Relaxed point defects in DyZrGa6 (Fm-3m)

Each is one defect in a periodic cell, named by the atoms that it adds and removes. Nearby atoms may have rearranged, and its site needn't be the most stable one. Unless it was free, the lattice is the bulk crystal's, which may come from another functional.

One interstitial H atom (DyGa6HZr), relaxed in r2SCAN with the lattice free:
9
Lattice="4.127 -4.1272 -0.1448 -0.1448 -4.1271 4.127 -4.1271 -0.1446 -4.1271" pbc="T T T"
H -2.936 -1.444 -2.899
Ga -0.1 -2.181 -2.163
Zr -0.128 -4.252 -0.091
Ga -2.199 -2.181 -0.064
Dy -0.021 -0.088 0.016
Ga 1.898 -8.229 1.934
Ga 3.849 -6.278 1.935
Ga 1.928 -4.135 1.964
Ga 1.898 -6.278 3.885
